Relaxed surfaces of InGaAs2 (Pmc21)

Miller indices refer to the conventional cell with roughly a = 4.1 Å, b = 7.2 Å, c = 6.8 Å. A slab's termination, or an adsorbate's site, needn't be the most stable one. Unless it was free, the lattice is the bulk crystal's, which may come from another functional.

A (010) slab (8 As, 4 Ga and 4 In atoms), relaxed in r2SCAN:
16
Lattice="4.1379 0 0 0 6.8392 0 0 0 26.5702" pbc="T T F"
As 2.069 4.302 6.923
Ga 2.069 6.486 7.799
As 0 0.855 8.386
In 0 3.572 8.358
As 0 4.244 10.94
In 0 0.052 10.951
Ga 2.069 3.508 12.093
As 2.069 1.035 12.209
As 2.069 4.455 14.362
Ga 2.069 0.088 14.477
As 0 0.824 15.63
In 0 3.472 15.619
In 0 0.152 18.213
As 0 4.275 18.184
Ga 2.069 3.066 18.771
As 2.069 0.883 19.647

A (010) slab (8 As, 4 Ga and 4 In atoms), relaxed in r2SCAN:
16
Lattice="4.1379 0 0 0 6.8392 0 0 0 26.294" pbc="T T F"
As 0 4.085 6.933
In 0 6.519 7.692
Ga 2.069 3.583 8.248
As 2.069 1.052 8.458
As 2.069 4.43 10.589
Ga 2.069 0.063 10.748
As 0 0.836 11.885
In 0 3.485 11.875
In 0 0.065 14.419
As 0 4.255 14.41
Ga 2.069 3.482 15.546
As 2.069 1.01 15.705
As 2.069 4.472 17.836
Ga 2.069 0.164 18.046
In 0 3.099 18.602
As 0 0.665 19.361

A (110) slab (12 As, 6 Ga and 6 In atoms), relaxed in r2SCAN:
24
Lattice="6.8392 0 0 0 8.3121 0 0 0 22.8052" pbc="T T F"
As 0.928 0.117 6.964
As 0.661 4.037 6.953
In 3.098 4.126 7.69
Ga 3.125 0.024 7.828
Ga 0.184 2.041 8.321
As 4.475 1.987 8.303
In 0.158 6.271 8.285
As 4.303 6.312 8.517
As 0.849 2.001 10.728
In 3.509 2.058 10.818
As 1.031 6.332 10.801
Ga 3.507 6.272 10.89
Ga 0.087 8.293 11.915
In 0.089 4.194 11.988
As 4.451 8.233 12.004
As 4.269 4.251 12.077
As 0.883 8.253 14.288
Ga 3.604 4.212 14.485
As 1.055 4.266 14.502
In 3.577 8.293 14.52
Ga 6.545 6.228 14.977
In 6.518 2.127 15.116
As 4.348 6.135 15.841
As 4.081 2.215 15.852

A (100) slab (12 As, 6 Ga and 6 In atoms), relaxed in r2SCAN with the first 8 atoms held:
24
Lattice="6.8392 0 0 0 7.209 0 0 0 24.6847" pbc="T T F"
As 4.387 1.094 11.308
Ga 0.018 1.166 11.308
Ga 3.437 6.043 11.308
As 0.968 6.115 11.308
As 0.777 2.311 13.377
In 3.42 2.373 13.377
In 0.001 4.836 13.377
As 4.197 4.898 13.377
As 4.362 1.172 6.916
As 0.942 6.037 6.916
Ga 6.618 0.786 7.679
Ga 3.199 6.423 7.679
In 3.463 2.315 9.136
In 0.043 4.894 9.136
As 0.797 2.337 9.267
As 4.217 4.872 9.267
As 4.38 1.08 15.483
Ga 0.029 1.21 15.481
Ga 3.448 5.999 15.481
As 0.961 6.129 15.483
In 3.129 2.726 17.08
In 6.549 4.482 17.08
As 0.678 2.15 17.659
As 4.098 5.059 17.659

A (120) slab (16 As, 8 Ga and 8 In atoms), relaxed in r2SCAN:
32
Lattice="6.8392 0 0 0 10.9753 0 0 0 24.4443" pbc="T T F"
As 0.721 7.803 6.998
As 4.398 5.313 7.447
In 3.182 7.566 7.74
Ga 6.615 5.916 8.135
As 0.958 0.983 8.347
In 0.158 9.517 8.949
Ga 3.153 0.596 9.16
As 4.313 9.439 9.199
As 0.832 4.597 9.906
In 3.495 4.716 9.855
Ga 0.117 2.222 10.287
As 4.457 2.288 10.283
As 1.028 8.705 11.331
Ga 3.508 8.62 11.429
In 0.078 6.291 11.804
As 4.26 6.303 11.871
As 0.84 1.552 12.573
In 3.498 1.564 12.64
Ga 0.088 10.211 13.015
As 4.448 10.125 13.114
As 1.037 5.567 14.161
Ga 3.537 5.633 14.158
As 4.252 3.258 14.538
In 0.075 3.139 14.589
As 0.893 9.392 15.245
Ga 6.573 7.26 15.285
In 3.578 9.313 15.495
As 4.378 6.873 16.097
Ga 3.195 1.94 16.309
In 6.601 0.289 16.704
As 0.978 2.542 16.997
As 4.141 0.052 17.446

A (130) slab (20 As, 10 Ga and 10 In atoms), relaxed in r2SCAN:
40
Lattice="6.8392 0 0 0 14.355 0 0 0 22.8381" pbc="T T F"
As 0.746 1.152 7.007
As 4.405 12.998 6.957
As 0.997 8.605 7.128
As 4.158 5.82 7.156
In 3.225 0.82 7.678
In 6.629 6.391 7.718
Ga 3.214 7.948 7.792
Ga 6.62 13.441 7.755
As 4.456 9.514 9.182
In 3.511 11.982 9.225
In 0.085 2.336 9.279
Ga 3.519 4.82 9.325
Ga 0.116 9.479 9.26
As 0.847 11.863 9.293
As 4.273 2.445 9.445
As 1.029 4.803 9.385
As 4.444 5.897 11.338
As 0.842 8.316 11.348
Ga 0.09 5.93 11.369
In 3.503 8.357 11.36
Ga 3.51 1.227 11.47
As 1.025 1.259 11.5
In 0.084 13.154 11.479
As 4.262 13.196 11.49
As 0.854 4.711 13.393
Ga 0.099 2.336 13.514
As 4.449 2.354 13.453
As 4.267 9.649 13.546
In 3.504 4.82 13.559
In 0.091 9.53 13.613
Ga 3.536 12.033 13.578
As 1.036 11.998 13.656
Ga 6.634 13.563 15.046
In 3.21 0.766 15.12
Ga 3.201 8.071 15.083
In 6.645 6.337 15.16
As 0.738 1.336 15.682
As 4.416 12.906 15.711
As 4.166 6.004 15.831
As 0.986 8.513 15.881

A (100) slab (24 As, 12 Ga and 12 In atoms), relaxed in r2SCAN:
48
Lattice="6.8392 0 0 0 14.4179 0 0 0 26.7536" pbc="T T F"
As 0.716 9.363 7.057
As 4.136 12.264 7.057
In 3.148 9.954 7.67
In 6.568 11.673 7.67
As 4.372 1.238 8.927
As 0.952 5.971 8.927
Ga 0.169 8.289 9.207
As 4.468 8.267 9.193
Ga 3.589 13.338 9.207
As 1.049 13.359 9.193
Ga 6.575 0.896 9.743
Ga 3.155 6.313 9.743
In 3.492 2.296 11.156
In 0.073 4.913 11.156
As 0.847 9.499 11.287
In 3.509 9.589 11.337
In 0.09 12.038 11.337
As 4.267 12.128 11.287
As 0.835 2.346 11.353
As 4.254 4.863 11.353
As 4.446 1.104 13.326
As 1.026 6.105 13.326
Ga 0.084 8.38 13.346
Ga 3.504 13.247 13.346
Ga 0.084 1.171 13.408
Ga 3.504 6.038 13.408
As 4.446 8.313 13.427
As 1.026 13.314 13.427
In 3.509 2.38 15.417
In 0.09 4.829 15.417
As 0.835 9.555 15.401
As 4.254 12.072 15.401
As 0.847 2.29 15.467
As 4.267 4.919 15.467
In 3.492 9.505 15.598
In 0.073 12.122 15.598
Ga 6.575 8.105 17.01
Ga 3.155 13.522 17.01
Ga 0.169 1.08 17.546
Ga 3.589 6.129 17.546
As 4.468 1.059 17.561
As 1.049 6.15 17.561
As 4.372 8.446 17.827
As 0.952 13.18 17.827
In 3.148 2.745 19.084
In 6.568 4.464 19.084
As 0.716 2.154 19.696
As 4.136 5.055 19.696
